Relaxed structures: amorphous Ti88Zr12 oxide

A learned potential made each cell by melting and quenching, and DFT then relaxed it at 0 K.

A cell of the glass, with its volume free (O66Ti29Zr4), relaxed in r2SCAN+rVV10:
99
Lattice="10.3753 0 0 0 10.3753 0 0 0 10.3753" pbc="T T T"
O 1.151 3.64 0.078
O 7.408 5.239 0.24
Ti 7.223 1.799 0.324
O 9.687 7.838 0.284
Zr 4.637 9.728 0.271
O 3.552 2.927 0.425
Ti 1.355 5.364 0.426
O 8.716 2.906 0.572
Ti 0.969 8.9 0.927
Ti 8.896 6.228 1.003
O 7.548 7.607 1.066
O 6.064 3.009 1.298
O 9.458 9.843 1.396
O 2.697 9.347 1.463
O 0.685 1.521 1.68
O 2.636 5.325 1.746
O 7.211 0.632 1.846
O 4.41 0.808 1.788
O 5.596 6.157 1.806
O 0.078 5.8 1.99
Ti 4.079 2.633 2.074
O 5.635 8.923 2.201
Ti 6.635 4.395 2.267
O 8.034 5.697 2.714
Ti 3.889 5.905 2.779
O 0.789 8.512 2.813
Ti 8.534 10.167 2.901
Ti 6.709 7.574 2.951
O 2.524 2.846 3.074
O 4.923 4.221 3.116
O 3.601 7.615 3.227
Ti 5.395 0.157 3.308
Ti 0.844 2.072 3.331
Ti 2.342 9.069 3.381
O 9.995 3.547 3.524
O 8.17 8.455 3.476
Ti 9.818 5.263 3.761
O 1.997 0.479 3.945
O 9.493 0.966 3.939
O 7.108 3.374 3.872
O 4.724 1.811 4.044
O 6.925 0.205 4.336
O 3.536 5.576 4.602
O 5.853 7.411 4.577
O 4.487 9.658 4.634
O 0.92 5.637 4.942
Ti 3.059 1.542 5.12
Zr 8.035 1.979 5.121
Ti 5.468 3.652 5.063
O 8.658 5.76 5.147
O 2.323 8.226 5.199
O 1.401 2.608 5.345
Ti 3.923 7.288 5.342
O 10.042 8.477 5.606
O 3.727 3.321 5.722
Ti 2.296 4.543 5.832
O 5.928 5.175 5.861
Ti 0.915 7.301 6.124
Zr 6.136 9.36 6.066
O 6.352 2.519 6.249
O 9.343 2.917 6.178
Ti 7.439 6.166 6.348
O 7.945 0.255 6.503
O 2.787 0.638 6.63
O 7.535 8.003 6.639
O 2.847 6.206 6.798
Ti 9.267 9.51 6.902
O 4.65 7.903 6.971
Ti 0.435 2.435 7.091
O 0.126 0.514 7.207
O 5.412 0.273 7.303
O 1.685 3.908 7.445
O 0.073 6.349 7.461
O 1.326 8.46 7.748
O 7.994 5.267 7.839
Ti 5.691 1.872 8.098
O 4.217 2.856 8.24
Ti 1.966 10.284 8.157
Ti 3.905 6.693 8.474
O 9.763 2.989 8.616
O 9.07 8.645 8.562
O 1.639 1.771 8.793
O 5.516 6.012 8.752
Ti 0.171 7.401 8.904
O 7.062 2.878 8.968
O 3.383 9.897 9.131
Ti 2.743 3.37 9.181
Ti 8.413 4.159 9.17
O 2.836 5.29 9.361
O 8.47 0.591 9.771
O 5.69 0.97 9.829
O 6.45 8.767 9.785
O 9.889 5.559 9.865
O 0.774 10.064 9.863
Zr 10.352 1.699 10.2
O 1.552 7.34 10.241
O 4.303 7.566 10.164
Ti 8.301 9.168 10.237
Ti 6.043 6.897 10.338

A cell of the glass, with its volume free (O66Ti29Zr4), relaxed in r2SCAN+rVV10:
99
Lattice="10.3627 0 0 0 10.3627 0 0 0 10.3627" pbc="T T T"
O 7.354 9.668 0.211
O 2.57 1.211 0.335
O 1.663 8.936 0.302
Ti 9.337 3.589 0.383
O 10.351 7.079 0.402
Ti 0.803 0.234 0.498
O 5.5 1.375 0.46
Ti 8.557 6.826 0.522
O 6.476 6.722 0.556
O 4.677 9.134 0.719
O 1.677 5.079 0.863
O 3.763 6.318 1.097
O 8.758 5.137 1.157
O 9.501 0.385 1.259
Ti 3.894 1.945 1.329
O 7.777 2.797 1.28
O 5.686 4.167 1.314
O 0.241 2.94 1.459
Zr 1.794 7.159 1.634
Ti 5.419 5.967 1.814
Ti 8.183 9.755 1.914
O 8.418 7.888 2.07
O 1.282 0.348 2.367
O 3.012 3.134 2.422
Ti 1.469 4 2.359
Ti 4.825 9.091 2.467
O 3.989 0.553 2.584
O 6.538 10.211 2.724
Ti 7.11 3.654 2.772
O 3.055 8.558 2.773
O 0.566 7.947 3.003
O 5.446 7.451 3.102
O 6.801 5.409 3.226
O 1.931 5.734 3.248
O 5.76 2.511 3.529
Ti 2.433 10.185 3.532
O 8.923 9.645 3.83
O 4.417 4.915 3.881
Ti 9.405 7.659 3.859
O 8.411 3.342 4.014
O 9.667 5.792 4.076
O 0.847 3.574 4.221
Ti 6.021 0.717 4.284
O 2.865 1.371 4.697
O 4.864 9.79 4.694
Ti 4.702 3.422 4.918
Ti 2.731 5.447 4.859
Zr 5.914 6.41 4.889
Ti 9.554 4.3 5.023
O 7.688 7.337 4.986
O 2.243 9.343 5.304
O 7.496 0.678 5.383
O 0.176 0.985 5.389
O 3.863 6.809 5.405
Ti 1.452 2.281 5.516
Ti 9.208 10.056 5.614
O 3.075 3.765 5.688
O 9.918 8.242 5.665
O 5.974 4.436 5.77
O 5.283 1.665 5.967
O 1.613 6.055 6.255
Zr 3.716 0.258 6.433
Ti 2.546 7.954 6.426
O 8.718 5.312 6.472
O 0.359 3.53 6.709
O 8.24 3.006 6.788
Ti 8.565 7.257 6.79
Ti 7.042 1.603 7.046
O 8.009 9 7.029
O 2.272 1.624 7.141
O 6.609 6.48 7.11
O 3.987 8.747 7.06
Ti 7.148 4.537 7.341
O 8.966 0.768 7.514
O 1.549 8.818 7.767
Ti 0.817 5.221 7.888
O 10.121 6.823 7.937
O 6.08 3.004 7.975
Ti 9.743 2.4 8.098
O 6.698 0.515 8.485
O 2.231 3.967 8.543
O 4.027 0.672 8.571
O 5.707 8.538 8.815
Ti 2.626 2.107 8.943
Ti 8.157 9.571 8.857
O 4.603 5.773 8.99
O 1.95 6.387 9.009
Ti 6.126 6.813 8.984
O 10.041 4.241 9.062
O 7.178 4.935 9.131
O 8.085 7.534 9.108
Ti 0.732 8.051 9.111
O 0.726 1.63 9.242
O 8.408 2.459 9.402
O 9.905 9.523 9.421
Ti 5.306 10.117 9.658
Ti 3.141 5.109 9.832
Zr 6.34 3.076 10.027
O 3.941 3.224 10.049

A cell of the glass, with its volume free (O66Ti29Zr4), relaxed in r2SCAN+rVV10:
99
Lattice="10.534 0 0 0 10.534 0 0 0 10.534" pbc="T T T"
O 8.726 4.936 0.029
Ti 7.343 2.449 0.058
Zr 7.793 9.466 0.174
O 9.215 2.321 0.348
O 9.248 7.742 0.348
O 3.314 4.615 0.38
O 1.044 1.005 0.642
O 5.517 1.977 0.701
O 3.513 7.069 0.847
Ti 7.957 6.472 0.885
O 3.561 10.134 0.98
O 0.722 4.292 1.238
Ti 1.909 5.627 1.237
O 6.06 5.68 1.221
O 9.149 10.241 1.449
O 3.324 2.268 1.488
O 7.037 8.035 1.529
O 7.384 3.358 1.832
O 6.281 10.246 1.846
Ti 4.786 0.696 1.869
Zr 9.466 3.911 1.906
Ti 2.856 8.473 1.896
Ti 0.053 0.386 2.14
O 8.41 5.678 2.437
O 1.629 7.039 2.584
O 10.157 2.142 2.799
O 1.54 9.72 2.787
Ti 6.506 4.83 2.929
O 4.29 8.609 2.948
O 2.417 4.796 3.067
Ti 6.189 8.569 3.114
Zr 3.318 3.02 3.297
O 5.11 3.918 3.453
O 4.36 1.137 3.644
O 5.981 6.645 3.691
O 10.333 4.701 3.832
O 10.188 0.139 4.065
Ti 1.462 5.913 4.237
O 1.803 2.237 4.346
O 7.604 8.231 4.415
O 6.131 10.019 4.526
Ti 0.1 1.849 4.642
O 7.417 4.849 4.709
Zr 1.22 9.557 4.822
O 0.814 7.643 4.984
Ti 9.237 4.75 5.322
O 2.911 6.02 5.305
O 3.181 9.601 5.333
Ti 4.519 0.214 5.353
O 9.22 2.766 5.398
Ti 6.886 6.659 5.357
Ti 7.483 9.594 5.829
O 8.756 6.505 5.863
O 0.445 5.512 6.017
O 9.58 9.062 6.118
O 0.862 0.622 6.224
O 3.683 1.503 6.384
O 5.275 6.96 6.395
O 8.405 0.505 6.639
O 6.695 2.627 6.6
Ti 10.287 7.363 6.584
O 4.357 4.283 6.949
Ti 3.728 5.943 6.921
O 7.268 8.175 6.922
O 5.781 10.368 6.883
O 1.469 3.156 6.974
Ti 8.396 2.371 7.12
O 9.234 4.198 7.266
Ti 2.204 1.598 7.391
O 6.833 5.371 7.583
Ti 10.006 10.244 7.675
Ti 5.797 3.628 7.843
Ti 0.779 4.687 7.778
O 0.658 8.474 7.843
O 2.192 5.748 7.965
Ti 6.173 7.358 8.223
O 9.88 6.372 8.33
O 9.617 1.592 8.362
Ti 5.473 0.157 8.639
O 1.09 0.448 8.666
O 5.109 2.038 8.725
Ti 8.362 5.181 8.737
O 4.549 6.666 8.817
O 3.719 10.289 8.836
O 7.604 3.283 8.894
O 9.201 9.481 9.088
O 2.599 2.174 9.335
O 0.362 3.794 9.318
O 6.173 8.992 9.27
O 7.29 6.681 9.535
O 5.299 4.221 9.682
Ti 0.149 7.781 9.655
O 7.178 0.74 9.846
Ti 0.208 2.081 9.767
Ti 2.303 10.453 10.082
Ti 4.033 2.88 10.297
O 1.036 6.446 10.37
Ti 4.675 5.853 10.529
O 1.48 8.933 10.526

A cell of the glass, with its volume free (O66Ti29Zr4), relaxed in r2SCAN+rVV10:
99
Lattice="10.5183 0 0 0 10.5183 0 0 0 10.5183" pbc="T T T"
O 6.417 3.942 0.327
O 3.898 9.37 0.422
O 1.22 8.734 0.493
O 6.503 9.237 0.647
Ti 6.035 5.681 0.683
Ti 8.245 10.025 0.659
O 4.924 1.48 0.823
O 9.827 0.547 1.057
O 2.276 4.648 1.081
O 7.633 6.516 1.182
O 2.148 0.899 1.3
O 8.432 3.012 1.313
Ti 6.487 2.312 1.435
O 10.007 7.116 1.439
O 2.776 7.147 1.525
Ti 3.854 0.297 1.611
O 0.489 2.656 2.093
O 4.981 5.643 2.122
Ti 1.136 7.845 2.177
O 7.486 0.801 2.299
O 8.479 9.125 2.3
Ti 9.458 1.872 2.434
Ti 3.078 5.422 2.466
Ti 8.48 7.276 2.66
O 5.929 2.808 3.002
O 5.055 9.974 2.982
Ti 2.076 2.221 3.073
O 3.352 3.529 3.052
O 1.849 9.173 3.232
Ti 6.832 9.747 3.205
O 1.466 6.105 3.339
O 6.778 7.773 3.413
O 3.245 0.832 3.522
O 8.847 5.836 3.823
O 10.191 7.991 3.77
O 10.085 0.467 3.882
O 8.823 2.676 4.029
O 4.088 7.935 4.113
Ti 4.948 3.858 4.224
O 6.526 4.964 4.38
O 4.02 5.461 4.392
Ti 5.457 6.741 4.404
Ti 3.558 9.615 4.4
Ti 0.09 6.166 4.54
Ti 0.434 9.544 4.603
O 1.364 2.581 4.654
Ti 8.257 4.264 4.909
O 7.245 10.157 4.954
O 10.216 4.535 5.342
Zr 8.806 1.107 5.564
O 2.086 9.761 5.626
O 4.96 3.322 5.911
O 7.466 2.698 5.965
O 0.516 7.054 6.021
O 6.09 7.296 5.991
O 4.541 9.653 6.104
O 9.994 9.868 6.138
Ti 0.838 3.253 6.304
O 7.884 5.041 6.606
O 10.153 2.065 6.723
Zr 6.505 9.246 6.833
O 2.514 2.747 6.96
O 3.042 6.361 7.044
Ti 6.318 3.664 7.126
O 8.293 8.048 7.071
O 7.927 0.299 7.422
Ti 3.009 9.502 7.371
Ti 1.305 6.539 7.61
Ti 7.352 6.501 7.605
O 0.87 4.707 7.785
O 5.681 5.325 7.806
O 1.418 8.592 7.908
Zr 9.951 9.088 8.074
O 5.386 2.336 8.195
O 3.118 0.47 8.251
Ti 3.419 2.342 8.373
Ti 4.036 5.949 8.517
O 6.3 7.888 8.452
O 7.726 3.073 8.574
O 5.764 10.265 8.597
Ti 6.936 1.304 8.653
O 10.173 7.076 8.706
O 3.766 8.311 8.68
O 3.492 4.278 8.968
O 0.241 0.157 9.098
O 7.84 5.813 9.304
O 2.138 6.365 9.462
O 2.115 2.369 9.726
Zr 1.386 4.287 9.849
Ti 5.424 8.843 9.774
O 10.203 2.738 9.876
O 8.849 8.803 9.936
Ti 8.664 3.729 10.09
O 4.869 6.71 10.184
Ti 9.201 6.795 10.23
O 7.485 1.067 10.313
Ti 0.715 1.176 10.431
O 9.98 5.074 10.414
Ti 2.684 7.978 10.363

A cell of the glass, with its volume free (O66Ti29Zr4), relaxed in r2SCAN+rVV10:
99
Lattice="10.3884 0 0 0 10.3884 0 0 0 10.3884" pbc="T T T"
O 2.28 0.983 0.056
Ti 2.665 2.812 0.13
O 7.121 8.494 0.072
O 5.947 5.842 0.253
Ti 6.497 10.131 0.4
Ti 0.743 6.84 0.621
O 9.312 1.947 0.768
O 2.591 9.092 0.77
O 6.674 2.043 0.904
Ti 3.714 0.146 1.082
O 0.046 8.793 1.12
Ti 10.343 3.407 1.252
O 8.242 10.132 1.488
O 3.912 2.094 1.62
O 10.372 5.287 1.572
O 7.795 5.549 1.743
O 4.034 5.951 1.826
O 5.379 0.015 1.959
O 1.561 2.857 1.971
Ti 5.94 5.62 2.164
O 1.625 7.323 2.21
Ti 1.345 9.274 2.409
Ti 8.81 1.228 2.504
Ti 5.74 1.993 2.472
O 2.64 0.234 2.701
O 9.082 3.262 2.782
O 0.038 0.344 2.892
O 5.659 3.889 3.006
O 6.155 7.181 3.039
Ti 9.091 5.399 3.094
Ti 2.79 2.031 3.338
Ti 3.01 6.562 3.287
O 7.134 1.27 3.437
O 9.462 7.03 3.608
O 3.712 8.138 3.63
O 4.583 1.843 4.124
O 2.866 3.797 4.166
O 1.2 9.021 4.259
O 7.763 4.931 4.441
O 1.55 6.286 4.496
Ti 5.355 7.875 4.502
O 10.279 4.374 4.611
O 4.396 5.793 4.641
O 9.314 1.612 4.689
Ti 0.178 0.275 4.893
O 1.925 1.311 4.875
Ti 8.628 3.325 4.929
Ti 5.033 3.761 4.946
O 6.243 9.459 4.886
Ti 0.172 7.633 5.03
Ti 1.608 4.518 5.309
O 9.387 9.275 5.268
O 6.636 2.698 5.4
Ti 6.155 0.882 5.552
O 6.58 7.042 5.715
O 9.044 6.92 6.322
O 4.037 3.067 6.44
O 5.769 4.774 6.428
O 4.163 7.896 6.372
Zr 7.679 8.644 6.377
Ti 7.543 5.552 6.507
O 4.639 0.536 6.617
O 7.646 0.454 6.619
O 2.512 5.472 6.628
Ti 4.156 6.1 6.585
O 1.245 3.2 6.738
O 8.725 4.036 6.658
O 0.997 7.857 6.669
O 0.346 0.625 6.833
Zr 2.647 1.463 6.854
O 6.353 8.845 7.811
Ti 9.213 0.424 7.855
Ti 10.261 7.375 7.942
O 8.979 8.869 8.11
Zr 4.499 9.149 8.052
O 2.531 10.13 8.078
Zr 10.329 3.737 8.162
Ti 4.654 3.563 8.302
O 0.1 5.636 8.275
O 7.458 5.98 8.272
O 9.062 2.164 8.382
O 4.457 5.421 8.352
O 3.149 2.407 8.625
O 6.276 2.894 8.737
O 1.032 7.986 9.315
O 4.036 7.674 9.371
O 10.257 0.02 9.494
O 7.716 0.442 9.478
Ti 1.575 9.76 9.611
Ti 7.723 2.392 9.774
O 0.944 3.407 9.943
O 8.58 4.16 9.944
O 4.834 10.299 9.879
Ti 7.781 5.852 10.097
Ti 3.99 6.062 10.144
O 4.05 3.965 10.185
O 9.217 7.087 10.182
O 2.141 5.932 10.384
Ti 8.946 9.107 10.379

A cell of the glass, with its volume free (O66Ti29Zr4), relaxed in r2SCAN+rVV10:
99
Lattice="10.4513 0 0 0 10.4513 0 0 0 10.4513" pbc="T T T"
O 2.755 0.812 0.038
O 0.475 0.001 0.144
O 4.181 5.603 0.234
O 7.771 0.083 0.279
Ti 8.315 5.356 0.454
O 5.254 0.644 0.573
O 9.459 6.826 0.635
Zr 4.085 7.599 0.586
Ti 0.979 1.596 0.825
Ti 8.494 1.739 0.768
O 5.84 8.494 0.762
O 1.847 6.167 0.91
Ti 5.627 2.529 1.042
Zr 2.802 4.302 1.141
O 8.684 3.81 1.306
Ti 6.557 9.859 1.648
Ti 3.568 0.36 1.651
O 2.978 8.958 1.771
O 1.022 3.508 1.865
O 7.536 6.186 2.042
O 9.831 1.661 2.12
O 7.068 1.552 2.242
O 3.852 2.205 2.153
O 5.692 4.01 2.172
O 0.217 8.463 2.325
O 1.746 0.745 2.422
Ti 9.158 7.468 2.449
O 4.624 6.671 2.507
O 7.856 8.867 2.602
Ti 9.902 3.82 2.835
O 4.989 10.133 2.85
Ti 5.998 5.627 2.912
O 3.176 4.562 3.126
O 9.956 5.591 3.135
Ti 1.805 8.661 3.215
Ti 3.915 2.985 3.901
O 8.137 3.49 3.932
Ti 0.601 1.073 3.999
O 1.553 7.039 3.994
O 9.612 10.421 4.018
Ti 7.154 1.848 4.113
O 3.724 8.221 4.314
O 9.066 7.604 4.371
O 6.824 0.001 4.454
O 0.139 2.987 4.458
O 2.533 2.024 4.568
O 5.521 2.438 4.574
Zr 3.304 6.145 4.599
Ti 8.317 9.345 4.621
O 1.615 9.882 4.577
O 5.521 5.458 4.701
Ti 5.027 9.424 4.687
Ti 10.408 6.326 5.098
O 1.403 5.09 5.427
O 3.602 4.014 5.541
O 8.428 1.623 5.554
O 6.249 8.32 5.624
O 4.092 0.028 5.816
Ti 1.688 3.305 5.782
Ti 8.635 3.556 5.831
O 9.165 5.264 5.857
O 0.778 1.216 6.002
Ti 2.33 10.449 6.319
Ti 5.415 4.436 6.351
O 8.773 9.559 6.418
O 6.96 3.542 6.485
O 3.661 6.637 6.52
O 0.166 7.407 6.537
Ti 9.295 0.922 7.092
O 2.166 8.912 7.245
O 9.734 2.931 7.362
O 6.078 5.736 7.434
O 1.886 3.271 7.607
Zr 6.388 7.792 7.552
Ti 9.752 8.447 7.715
O 4.425 3.963 7.956
Ti 2.926 7.342 8.003
O 2.417 0.827 8.08
O 10.433 10.256 8.091
O 7.874 1.035 8.161
O 8.242 7.593 8.205
O 4.932 1.508 8.447
O 5.997 9.484 8.513
O 1.913 6.032 8.678
Ti 3.412 2.373 8.776
Ti 0.3 3.439 8.847
O 4.714 7.1 8.897
Ti 6.393 0.635 9.159
Ti 5.18 5.169 9.166
O 0.421 8.151 9.252
Ti 1.604 9.923 9.253
O 10.012 4.966 9.546
O 2.896 8.59 9.65
O 6.846 5.231 9.894
O 9.915 2.24 9.996
O 1.843 3.056 10.045
Ti 0.66 6.507 10.043
O 6.962 2.472 10.268
O 4.335 3.268 10.326
